Relaxed structures from a DFT study of these cases:
- a Si vacancy with added H near the interface of SiO2 on Si(001) (model 3)
- a Si vacancy near the interface of SiO2 on Si(001) (model 3)

They can include metastable forms and reference structures, such as a clean host or a free molecule. Learned potentials proposed many of the starting structures, and made any amorphous part.

A periodic cell (H7O69Si132, net moment 1 μB), relaxed in r2SCAN:
208
Lattice="10.8886 0 0 0 10.8886 0 0.5359 0.1607 30.0152" pbc="T T T"
O 2.777 8.203 0.148
O 8.282 2.712 0.245
Si 4.372 4.108 0.627
Si 1.625 7.106 0.601
Si 3.901 9.323 0.619
Si 1.255 1.301 0.721
Si 9.111 9.108 0.74
Si 7.215 1.565 0.772
Si 9.395 3.784 0.832
Si 7.417 7.387 0.771
Si 2.784 5.413 1.842
Si 5.538 8.217 1.946
Si 2.794 0.041 1.972
Si 8.279 5.526 1.978
Si 0.055 8.209 1.97
Si 5.636 2.77 2.056
Si 8.263 10.849 2.098
Si 10.888 2.623 2.181
Si 4.184 1.395 3.338
Si 1.445 4.097 3.323
Si 4.175 6.77 3.264
Si 6.928 4.167 3.408
Si 9.671 6.801 3.386
Si 1.412 9.575 3.351
Si 6.799 9.575 3.414
Si 9.582 1.275 3.527
Si 2.801 8.156 4.643
Si 2.805 2.748 4.701
Si 0.117 5.44 4.746
Si 5.495 5.471 4.734
Si 8.232 8.177 4.703
Si 5.488 0.049 4.774
Si 8.239 2.743 4.769
Si 0.094 10.852 4.825
Si 1.447 1.387 6.098
Si 6.861 1.403 6.13
Si 4.132 4.112 6.104
Si 9.625 4.085 6.106
Si 1.464 6.826 6.086
Si 6.879 6.82 6.082
Si 4.125 9.522 6.065
Si 9.576 9.508 6.133
Si 8.246 5.451 7.443
Si 5.502 8.173 7.431
Si 2.783 10.891 7.438
Si 10.961 2.723 7.475
Si 5.506 2.771 7.465
Si 2.77 5.465 7.499
Si 10.958 8.149 7.462
Si 8.23 10.911 7.484
Si 4.133 1.392 8.772
Si 6.89 4.11 8.832
Si 4.168 6.824 8.841
Si 9.603 6.787 8.83
Si 1.417 9.537 8.807
Si 6.851 9.521 8.805
Si 9.597 1.386 8.865
Si 1.37 4.097 8.865
Si 5.474 10.911 10.104
Si 2.786 2.741 10.154
Si 8.222 2.758 10.237
Si 5.555 5.474 10.204
Si 2.773 8.186 10.177
Si 8.232 8.153 10.156
Si 10.966 10.889 10.195
Si 10.859 5.417 10.279
Si 6.824 1.331 11.484
Si 1.438 1.398 11.529
Si 4.173 4.084 11.504
Si 1.441 6.77 11.529
Si 9.584 9.5 11.514
Si 4.104 9.629 11.497
Si 6.893 6.846 11.604
Si 9.426 4.132 11.764
Si 5.447 2.644 12.85
Si 10.919 8.087 12.848
Si 5.525 8.321 12.789
Si 8.188 10.865 12.823
Si 10.987 2.759 12.889
Si 2.892 5.474 12.884
Si 2.785 10.95 12.942
Si 8.009 5.565 13.298
H 6.359 3.494 13.673
Si 9.578 1.33 14.095
Si 1.408 9.442 14.12
Si 1.559 4.07 14.22
Si 4.31 6.925 14.158
Si 6.888 9.543 14.273
Si 4.193 1.359 14.369
Si 9.667 6.822 14.41
Si 6.07 5.797 15.322
Si 10.906 10.785 15.413
Si 2.846 8.211 15.493
Si 11.154 5.404 15.629
Si 8.482 2.646 15.66
Si 3.101 2.984 15.686
Si 8.305 8.262 15.679
Si 5.626 10.931 15.712
O 1.109 0.931 16.068
Si 4.464 4.627 16.58
Si 10.205 3.663 16.859
Si 1.937 6.544 16.853
Si 4.034 9.641 16.88
Si 7.342 1.127 17.024
Si 9.477 9.773 16.953
Si 0.934 2.035 17.246
O 2.454 2.633 17.207
O 3.299 5.664 17.175
Si 6.948 7.103 17.203
H 3.125 10.545 17.641
O 8.401 10.867 17.559
O 5.25 4.039 17.875
H 9.84 4.021 18.24
O 1.232 7.083 18.234
O 10.185 8.953 18.187
O 6.834 1.96 18.337
Si 5.403 8.498 18.341
O 0.444 1.216 18.557
Si 6.391 3.438 18.833
O 7.663 4.449 18.929
O 9.64 6.439 18.933
Si 10.761 7.623 18.932
Si 8.058 6.031 19.104
O 6.033 9.783 19.184
O 4.789 7.498 19.5
Si 10.966 1.212 20.131
O 5.734 3.279 20.285
O 11.159 8.089 20.431
O 9.368 1.119 20.452
O 4.753 0.832 20.634
Si 5.687 10.404 20.647
O 0.641 2.594 20.72
O 7.757 6.359 20.686
O 0.75 10.752 20.748
O 3.224 2.901 21.019
Si 4.579 7.683 21.102
Si 4.728 2.368 21.154
O 7.075 10.844 21.324
O 1.613 4.956 21.401
Si 10.988 9.399 21.369
O 3.064 7.256 21.469
O 4.901 9.236 21.467
Si 8.636 0.188 21.575
Si 1.774 3.335 21.59
O 9.394 9.645 21.571
O 5.555 6.729 21.96
Si 7.045 6.137 22.134
Si 2.364 6.066 22.311
O 7.002 4.575 22.589
O 5.272 2.513 22.675
O 0.798 9.146 22.794
O 8.792 0.879 23.022
O 1.517 2.845 23.104
O 3.512 5.235 23.098
O 7.755 6.97 23.332
O 1.389 6.684 23.435
Si 6.24 3.491 23.535
H 1.973 3.266 23.839
Si 0.692 8.041 23.964
O 10.055 7.696 24.284
O 7.263 2.549 24.357
Si 8.122 1.181 24.453
O 5.359 4.304 24.629
Si 3.955 5.096 24.637
Si 8.595 7.206 24.694
O 7.193 10.803 24.907
O 2.764 4.216 25.314
O 4.099 6.548 25.316
O 1.381 8.607 25.293
O 9.342 1.42 25.488
O 8.684 5.799 25.512
O 7.969 8.367 25.648
O 5.448 8.821 25.712
Si 6.892 9.554 25.907
H 2.842 10.588 25.891
O 0.76 2.698 26.141
Si 4.565 7.645 26.415
Si 2.158 9.418 26.452
Si 10.162 2.223 26.617
Si 2.038 3.569 26.608
O 9.347 3.589 26.965
Si 8.957 5.168 26.98
O 3.264 8.37 27.056
O 3.114 2.605 27.327
O 5.284 4.146 27.412
O 6.924 10.174 27.414
O 5.423 6.828 27.532
O 1.628 4.769 27.602
O 1.103 9.93 27.574
O 5.369 1.436 27.727
O 10.179 6.012 27.663
O 10.359 1.175 27.846
O 7.606 5.332 27.847
Si 4.564 2.809 28.004
Si 6.021 5.431 28.102
Si 6.139 0.217 28.482
Si 0.56 5.52 28.551
Si 11.019 10.759 28.568
O 9.9 9.748 29.181
O 1.346 6.728 29.285
O 5.076 10.182 29.29
H 7.663 7.306 29.354
O 7.191 0.913 29.485
O 4.403 3.1 29.591
O 10.87 4.457 29.615
O 5.744 5.347 29.706
H 2.319 2.418 29.759
O 0.941 0.351 29.878

A periodic cell (H7O69Si132, charge +1), relaxed in r2SCAN:
208
Lattice="10.8886 0 0 0 10.8886 0 0.5359 0.1607 30.0152" pbc="T T T"
O 2.787 8.216 0.158
O 8.293 2.726 0.253
Si 4.389 4.117 0.63
Si 1.635 7.118 0.601
Si 3.912 9.337 0.62
Si 1.267 1.317 0.72
Si 9.126 9.12 0.747
Si 7.23 1.576 0.777
Si 9.405 3.799 0.835
Si 7.429 7.402 0.775
Si 2.798 5.426 1.843
Si 5.55 8.234 1.949
Si 2.807 0.058 1.974
Si 8.291 5.542 1.983
Si 0.069 8.223 1.977
Si 5.654 2.785 2.068
Si 8.281 10.863 2.105
Si 10.901 2.64 2.183
Si 4.196 1.412 3.34
Si 1.456 4.115 3.324
Si 4.185 6.789 3.265
Si 6.943 4.191 3.419
Si 9.682 6.817 3.391
Si 1.425 9.594 3.354
Si 6.811 9.594 3.416
Si 9.598 1.293 3.532
Si 2.814 8.177 4.647
Si 2.818 2.767 4.7
Si 0.131 5.459 4.748
Si 5.505 5.498 4.74
Si 8.243 8.197 4.705
Si 5.5 0.068 4.776
Si 8.258 2.762 4.776
Si 0.108 10.871 4.832
Si 1.465 1.408 6.103
Si 6.872 1.426 6.128
Si 4.139 4.136 6.102
Si 9.645 4.107 6.114
Si 1.473 6.85 6.087
Si 6.889 6.85 6.091
Si 4.137 9.546 6.07
Si 9.586 9.528 6.135
Si 8.26 5.475 7.442
Si 5.51 8.206 7.445
Si 2.795 10.91 7.447
Si 8.239 0.049 7.482
Si 10.984 2.738 7.485
Si 5.516 2.798 7.458
Si 2.779 5.489 7.498
Si 10.967 8.171 7.464
Si 4.148 1.428 8.775
Si 6.899 4.134 8.822
Si 9.61 6.812 8.831
Si 4.17 6.851 8.839
Si 1.426 9.559 8.815
Si 6.869 9.563 8.819
Si 9.613 1.401 8.863
Si 1.381 4.132 8.877
Si 5.467 0.064 10.123
Si 2.788 2.744 10.166
Si 8.246 2.792 10.217
Si 5.576 5.511 10.187
Si 2.776 8.203 10.183
Si 8.244 8.184 10.155
Si 10.971 10.902 10.207
Si 10.858 5.441 10.285
Si 1.43 1.421 11.548
Si 6.898 1.367 11.508
Si 4.183 4.155 11.509
Si 1.437 6.789 11.532
Si 9.593 9.511 11.53
Si 4.102 9.658 11.502
Si 6.892 6.891 11.592
Si 9.421 4.153 11.766
Si 5.309 2.534 12.721
Si 5.516 8.348 12.789
Si 10.967 2.773 12.909
Si 2.867 5.494 12.906
Si 10.914 8.084 12.865
Si 8.202 10.857 12.862
Si 2.771 10.955 12.944
Si 7.953 5.578 13.265
Si 9.611 1.303 14.128
Si 4.291 6.954 14.149
Si 1.408 9.431 14.143
Si 1.55 4.065 14.236
Si 6.888 9.532 14.293
Si 4.217 1.36 14.418
Si 9.647 6.79 14.407
H 7.503 3.492 15.241
Si 6.039 5.8 15.244
Si 10.924 10.766 15.444
Si 2.838 8.204 15.514
Si 11.141 5.388 15.649
Si 3.092 2.987 15.703
Si 8.306 8.233 15.686
Si 8.522 2.547 15.764
Si 5.643 10.908 15.753
O 1.135 0.907 16.099
Si 4.477 4.619 16.561
Si 10.241 3.64 16.913
Si 1.943 6.522 16.872
Si 4.031 9.623 16.901
Si 9.499 9.724 16.978
Si 7.362 1.056 17.111
O 2.476 2.618 17.224
O 3.315 5.647 17.171
Si 6.951 7.054 17.194
Si 0.961 2.005 17.284
O 8.411 10.784 17.618
H 3.133 10.526 17.674
O 5.323 4.007 17.799
O 10.226 8.898 18.185
H 9.884 3.998 18.296
O 1.252 7.027 18.266
Si 5.403 8.461 18.348
O 6.837 1.913 18.396
O 0.472 1.183 18.587
Si 6.394 3.412 18.843
O 7.678 4.409 18.944
O 9.647 6.403 18.936
Si 10.78 7.576 18.961
Si 8.069 5.992 19.119
O 6.041 9.748 19.175
O 4.785 7.463 19.497
Si 10.975 1.174 20.162
O 5.669 3.303 20.262
O 9.373 1.065 20.451
O 11.168 8.052 20.453
O 4.786 0.82 20.614
Si 5.695 10.376 20.644
O 7.755 6.346 20.684
O 0.626 2.562 20.753
O 0.763 10.714 20.769
O 3.204 2.838 21.056
Si 4.57 7.658 21.104
Si 4.722 2.348 21.16
O 7.087 10.784 21.327
O 1.617 4.922 21.42
O 4.88 9.218 21.447
Si 11.004 9.362 21.397
O 3.059 7.222 21.466
Si 8.645 0.144 21.588
Si 1.762 3.302 21.626
O 9.41 9.604 21.595
O 5.559 6.721 21.959
Si 7.046 6.126 22.141
Si 2.372 6.034 22.326
O 7.006 4.562 22.579
O 5.302 2.49 22.664
O 0.823 9.111 22.815
O 8.8 0.855 23.021
O 1.496 2.828 23.141
O 3.532 5.211 23.102
O 7.753 6.959 23.337
Si 6.257 3.474 23.534
O 1.408 6.653 23.458
H 1.957 3.249 23.875
Si 0.702 8.006 23.986
O 10.061 7.662 24.277
O 7.288 2.541 24.351
Si 8.144 1.172 24.458
O 5.374 4.28 24.63
Si 3.976 5.083 24.643
Si 8.598 7.192 24.7
O 7.212 10.801 24.921
O 2.783 4.214 25.329
O 4.132 6.539 25.314
O 1.371 8.572 25.324
O 9.37 1.419 25.483
O 8.677 5.787 25.52
O 7.986 8.363 25.651
O 5.466 8.821 25.717
Si 6.911 9.549 25.916
H 2.842 10.563 25.873
O 0.78 2.703 26.156
Si 4.586 7.64 26.415
Si 2.168 9.4 26.459
Si 10.18 2.222 26.619
Si 2.058 3.57 26.624
O 9.358 3.582 26.973
Si 8.969 5.161 26.985
O 3.282 8.358 27.058
O 3.133 2.606 27.345
O 5.303 4.15 27.423
O 6.944 10.169 27.425
O 5.447 6.83 27.536
O 1.653 4.77 27.621
O 1.13 9.926 27.592
O 5.395 1.442 27.733
O 10.198 6.01 27.654
O 10.375 1.171 27.847
O 7.629 5.33 27.871
Si 4.586 2.811 28.013
Si 6.042 5.435 28.11
Si 6.159 0.22 28.485
Si 0.575 5.529 28.551
Si 11.04 10.762 28.571
O 9.919 9.754 29.191
O 1.353 6.742 29.29
O 5.088 10.192 29.296
H 7.676 7.318 29.359
O 7.205 0.913 29.501
O 4.43 3.099 29.605
O 10.88 4.475 29.625
O 5.758 5.358 29.716
H 2.332 2.439 29.764
O 0.954 0.362 29.886

A periodic cell (H7O69Si132, charge +1), relaxed in r2SCAN:
208
Lattice="10.8886 0 0 0 10.8886 0 0.5359 0.1607 30.0152" pbc="T T T"
O 8.36 2.69 0.244
O 2.855 8.172 0.155
Si 4.445 4.099 0.628
Si 1.7 7.083 0.607
Si 3.968 9.299 0.628
Si 1.328 1.258 0.707
Si 9.18 9.082 0.739
Si 7.285 1.55 0.767
Si 9.481 3.753 0.826
Si 7.497 7.356 0.758
Si 2.864 5.393 1.848
Si 5.623 8.188 1.931
Si 2.869 0.013 1.973
Si 8.372 5.5 1.96
Si 0.134 8.191 1.967
Si 5.721 2.758 2.056
Si 8.339 10.826 2.088
Si 0.09 2.593 2.168
Si 4.274 1.364 3.324
Si 1.537 4.061 3.313
Si 4.272 6.742 3.254
Si 1.503 9.543 3.348
Si 7.04 4.145 3.395
Si 9.763 6.767 3.371
Si 6.886 9.541 3.4
Si 9.678 1.239 3.508
Si 2.906 8.129 4.633
Si 2.904 2.716 4.688
Si 0.215 5.407 4.728
Si 5.608 5.446 4.713
Si 8.326 8.142 4.682
Si 8.354 2.714 4.753
Si 0.192 10.825 4.812
Si 5.581 10.904 4.758
Si 1.556 1.348 6.088
Si 6.964 1.375 6.092
Si 9.756 4.04 6.099
Si 4.259 4.073 6.067
Si 1.575 6.784 6.057
Si 6.983 6.791 6.073
Si 4.231 9.487 6.062
Si 9.678 9.471 6.098
Si 5.61 2.723 7.442
Si 2.916 5.429 7.447
Si 8.351 5.396 7.407
Si 0.182 8.116 7.415
Si 5.614 8.146 7.435
Si 2.893 10.859 7.435
Si 8.338 10.888 7.429
Si 0.223 2.691 7.488
Si 9.701 1.338 8.819
Si 4.255 1.351 8.78
Si 1.614 4.043 8.849
Si 6.993 4.058 8.799
Si 9.73 6.731 8.753
Si 4.272 6.777 8.828
Si 1.521 9.494 8.778
Si 6.97 9.534 8.774
Si 8.359 8.126 10.041
Si 0.188 5.38 10.141
Si 5.589 10.893 10.131
Si 8.32 2.692 10.19
Si 5.655 5.406 10.184
Si 2.883 8.155 10.157
Si 0.185 10.855 10.152
Si 3.01 2.698 10.25
Si 9.709 9.417 11.423
Si 1.555 1.335 11.511
Si 6.936 1.312 11.543
Si 9.698 4.066 11.525
Si 1.567 6.718 11.489
Si 7.009 6.839 11.452
Si 4.207 9.584 11.498
Si 4.482 4.007 11.687
Si 8.261 10.695 12.722
Si 11.054 2.663 12.84
Si 8.393 5.547 12.833
Si 11.048 8.066 12.808
Si 5.613 8.222 12.757
Si 2.953 5.36 12.855
Si 2.886 10.922 12.95
Si 5.834 2.6 13.227
H 7.478 4.775 13.714
Si 9.572 1.208 13.97
Si 4.274 6.875 14.086
Si 1.487 9.42 14.122
Si 1.54 4.047 14.185
Si 6.87 9.501 14.238
Si 9.69 6.834 14.285
Si 4.185 1.379 14.448
Si 7.979 2.511 15.096
Si 10.856 10.685 15.379
Si 11.006 5.341 15.52
Si 2.801 8.05 15.569
Si 8.232 8.168 15.61
Si 5.496 10.797 15.699
Si 2.94 2.982 15.769
Si 5.391 6.144 15.948
O 0.96 0.868 16.114
Si 9.726 3.59 16.398
Si 7.17 1.124 16.827
Si 1.648 6.466 16.921
Si 3.926 9.559 16.939
Si 9.328 9.746 16.887
Si 4.051 4.612 16.992
Si 0.547 2.069 17.13
O 2.036 2.745 17.18
Si 6.906 7.232 17.331
O 8.305 10.945 17.355
O 2.793 5.497 17.584
H 2.979 10.526 17.562
H 9.194 4.024 17.701
O 6.754 2.067 18.089
O 0.947 7.273 18.138
O 4.944 4 18.195
O 9.843 9.008 18.255
O 10.919 1.384 18.493
Si 5.343 8.618 18.487
Si 6.268 3.385 18.887
O 9.489 6.423 18.934
Si 10.511 7.695 18.949
O 7.465 4.482 18.966
Si 7.921 6.028 19.187
O 5.91 9.914 19.322
O 4.823 7.527 19.598
Si 10.798 1.305 20.103
O 5.836 2.991 20.371
O 10.96 8.136 20.431
O 9.233 1.261 20.555
O 0.645 2.62 20.648
O 0.586 10.797 20.604
O 7.69 6.361 20.761
Si 5.587 10.433 20.838
O 4.541 0.768 20.888
O 3.236 3.02 20.989
Si 4.565 7.656 21.208
Si 4.661 2.341 21.269
Si 10.86 9.48 21.336
O 1.538 4.985 21.408
O 3.027 7.257 21.476
O 6.966 10.963 21.46
Si 1.75 3.365 21.553
O 4.918 9.184 21.628
O 9.281 9.749 21.605
Si 8.539 0.298 21.672
O 5.504 6.662 22.055
Si 7.011 6.108 22.224
Si 2.286 6.091 22.324
O 6.995 4.537 22.636
O 0.75 9.239 22.72
O 5.161 2.567 22.79
O 1.506 2.815 23.048
O 8.754 0.961 23.117
O 3.416 5.259 23.128
O 1.297 6.762 23.399
O 7.742 6.955 23.387
Si 6.19 3.511 23.617
H 1.963 3.211 23.798
Si 0.658 8.153 23.917
O 10.017 7.857 24.271
O 7.172 2.555 24.467
Si 8.067 1.206 24.552
O 5.34 4.414 24.656
Si 3.895 5.126 24.657
Si 8.615 7.241 24.723
O 7.162 10.793 24.941
O 1.411 8.721 25.208
O 2.753 4.168 25.307
O 3.997 6.577 25.343
O 8.818 5.835 25.517
O 9.278 1.44 25.594
O 7.937 8.348 25.697
O 5.42 8.819 25.738
Si 6.868 9.541 25.94
H 2.886 10.65 25.905
O 0.756 2.667 26.172
Si 4.511 7.659 26.436
Si 2.162 9.485 26.42
Si 2.037 3.548 26.616
Si 10.153 2.242 26.683
O 9.377 3.631 27.017
Si 8.995 5.211 27.002
O 3.219 8.411 27.061
O 3.122 2.609 27.357
O 5.297 4.142 27.415
O 6.936 10.162 27.44
O 5.361 6.825 27.548
O 1.078 9.985 27.517
O 1.632 4.787 27.562
O 5.39 1.435 27.735
O 10.188 6.044 27.748
O 7.597 5.395 27.782
O 10.355 1.212 27.926
Si 4.582 2.807 28.015
Si 6.02 5.443 28.087
Si 6.165 0.224 28.495
Si 0.603 5.519 28.563
Si 11.036 10.771 28.576
O 9.94 9.732 29.182
O 1.416 6.706 29.299
H 7.748 7.275 29.341
O 5.109 10.19 29.308
O 7.231 0.918 29.485
O 4.452 3.092 29.608
O 10.964 4.418 29.616
H 2.392 2.359 29.733
O 5.801 5.34 29.7
O 0.996 0.307 29.885

A periodic cell (H7O69Si132, charge +1), relaxed in r2SCAN:
208
Lattice="10.8886 0 0 0 10.8886 0 0.5359 0.1607 30.0152" pbc="T T T"
O 8.297 2.706 0.249
O 2.79 8.196 0.154
Si 4.381 4.103 0.621
Si 1.637 7.1 0.597
Si 3.913 9.317 0.616
Si 1.264 1.29 0.715
Si 9.119 9.099 0.735
Si 7.227 1.56 0.767
Si 9.411 3.777 0.829
Si 7.427 7.376 0.767
Si 2.796 5.407 1.841
Si 5.551 8.208 1.943
Si 2.806 0.034 1.97
Si 8.292 5.518 1.977
Si 0.065 8.204 1.967
Si 5.647 2.764 2.052
Si 8.275 10.841 2.095
Si 10.906 2.618 2.179
Si 4.198 1.387 3.332
Si 1.46 4.09 3.32
Si 4.188 6.761 3.259
Si 1.425 9.568 3.345
Si 6.942 4.157 3.402
Si 9.686 6.793 3.381
Si 6.814 9.566 3.409
Si 9.598 1.266 3.518
Si 2.816 8.148 4.638
Si 2.821 2.739 4.697
Si 0.132 5.432 4.743
Si 5.511 5.463 4.729
Si 8.247 8.169 4.7
Si 5.502 0.04 4.769
Si 8.255 2.733 4.765
Si 0.108 10.843 4.822
Si 1.463 1.378 6.091
Si 6.88 1.388 6.123
Si 4.151 4.1 6.097
Si 9.641 4.075 6.098
Si 1.48 6.818 6.079
Si 6.894 6.81 6.075
Si 4.14 9.513 6.058
Si 9.593 9.499 6.127
Si 8.261 5.44 7.437
Si 5.518 8.163 7.426
Si 2.8 10.88 7.433
Si 10.977 2.714 7.47
Si 5.525 2.758 7.458
Si 2.791 5.457 7.49
Si 10.977 8.141 7.457
Si 8.247 10.897 7.484
Si 4.154 1.379 8.764
Si 6.906 4.1 8.822
Si 4.183 6.818 8.834
Si 9.618 6.778 8.821
Si 1.434 9.53 8.802
Si 6.865 9.506 8.803
Si 9.613 1.378 8.857
Si 1.393 4.088 8.851
Si 2.811 2.733 10.141
Si 5.494 10.897 10.103
Si 8.237 2.75 10.231
Si 5.568 5.46 10.198
Si 8.246 8.131 10.159
Si 2.792 8.18 10.177
Si 10.981 10.88 10.191
Si 10.89 5.414 10.263
Si 6.837 1.327 11.479
Si 1.472 1.382 11.509
Si 4.188 4.076 11.498
Si 1.46 6.764 11.526
Si 9.597 9.486 11.506
Si 4.132 9.61 11.498
Si 6.906 6.814 11.606
Si 9.467 4.121 11.736
Si 10.932 8.079 12.845
Si 5.55 8.296 12.805
Si 8.194 10.845 12.815
Si 5.461 2.64 12.851
Si 11.039 2.76 12.867
Si 2.908 5.466 12.883
Si 2.813 10.946 12.938
Si 8.066 5.532 13.298
H 6.363 3.496 13.676
Si 9.591 1.352 14.031
Si 1.41 9.457 14.1
Si 1.576 4.075 14.225
Si 4.304 6.92 14.166
Si 6.899 9.537 14.282
Si 4.197 1.37 14.371
Si 9.677 6.828 14.421
Si 6.058 5.804 15.384
Si 10.897 10.797 15.42
Si 2.84 8.226 15.507
Si 0.284 5.42 15.627
Si 8.562 2.603 15.66
Si 3.107 2.994 15.702
Si 8.305 8.257 15.694
Si 5.615 10.925 15.703
O 1.101 0.941 16.063
Si 4.443 4.642 16.633
Si 10.214 3.695 16.865
Si 1.926 6.566 16.874
Si 4.031 9.65 16.894
Si 7.302 1.13 17.015
Si 9.462 9.783 16.963
O 2.442 2.639 17.215
O 3.275 5.679 17.208
Si 6.947 7.117 17.232
Si 0.931 2.03 17.256
O 8.389 10.896 17.538
H 3.12 10.568 17.636
O 5.217 4.063 17.933
H 9.822 4.026 18.244
O 1.215 7.115 18.238
O 10.172 8.98 18.198
O 6.819 1.993 18.305
Si 5.399 8.518 18.367
O 0.414 1.219 18.551
Si 6.385 3.456 18.856
O 7.662 4.463 18.919
O 9.633 6.458 18.934
Si 10.748 7.649 18.95
Si 8.056 6.042 19.128
O 6.025 9.809 19.191
O 4.792 7.511 19.514
Si 10.966 1.227 20.141
O 5.767 3.266 20.315
O 11.151 8.111 20.442
O 9.37 1.142 20.465
O 4.748 0.84 20.653
O 0.661 2.614 20.689
O 7.759 6.356 20.704
Si 5.688 10.418 20.669
O 0.753 10.768 20.749
O 3.24 2.927 21.014
Si 4.583 7.69 21.123
Si 4.733 2.376 21.179
O 7.08 10.863 21.327
O 1.617 4.973 21.398
Si 10.991 9.42 21.387
O 3.066 7.268 21.477
O 4.913 9.242 21.481
Si 8.638 0.211 21.593
Si 1.784 3.353 21.582
O 9.398 9.669 21.584
O 5.56 6.731 21.969
Si 7.047 6.136 22.158
Si 2.365 6.076 22.319
O 7.004 4.574 22.605
O 5.268 2.519 22.7
O 0.807 9.162 22.805
O 8.79 0.904 23.035
O 1.515 2.845 23.086
O 3.511 5.242 23.102
O 7.76 6.974 23.345
O 1.387 6.696 23.438
Si 6.24 3.496 23.56
H 1.964 3.254 23.833
Si 0.697 8.054 23.974
O 10.058 7.714 24.287
O 7.258 2.553 24.384
Si 8.119 1.186 24.473
O 5.359 4.321 24.642
Si 3.949 5.101 24.644
Si 8.604 7.21 24.706
O 7.194 10.799 24.909
O 2.761 4.208 25.31
O 4.083 6.553 25.326
O 1.389 8.614 25.301
O 9.338 1.416 25.508
O 8.702 5.8 25.516
O 7.974 8.366 25.661
O 5.452 8.817 25.712
Si 6.894 9.551 25.91
H 2.851 10.596 25.897
O 0.763 2.689 26.143
Si 4.564 7.647 26.421
Si 2.169 9.427 26.459
Si 10.165 2.222 26.629
Si 2.039 3.562 26.606
O 9.356 3.59 26.977
Si 8.965 5.169 26.985
O 3.271 8.38 27.068
O 3.117 2.602 27.327
O 5.287 4.144 27.416
O 6.929 10.171 27.416
O 5.423 6.826 27.535
O 1.633 4.765 27.598
O 1.113 9.937 27.582
O 5.375 1.435 27.73
O 10.182 6.014 27.677
O 7.61 5.333 27.847
O 10.365 1.179 27.863
Si 4.567 2.806 28.003
Si 6.025 5.43 28.1
Si 6.146 0.216 28.48
Si 0.569 5.518 28.55
Si 11.022 10.757 28.573
O 9.903 9.74 29.178
O 1.359 6.723 29.285
O 5.085 10.181 29.295
H 7.673 7.292 29.351
O 7.2 0.91 29.485
O 4.405 3.095 29.593
O 10.889 4.453 29.621
H 2.325 2.397 29.743
O 5.752 5.345 29.707
O 0.934 0.335 29.899
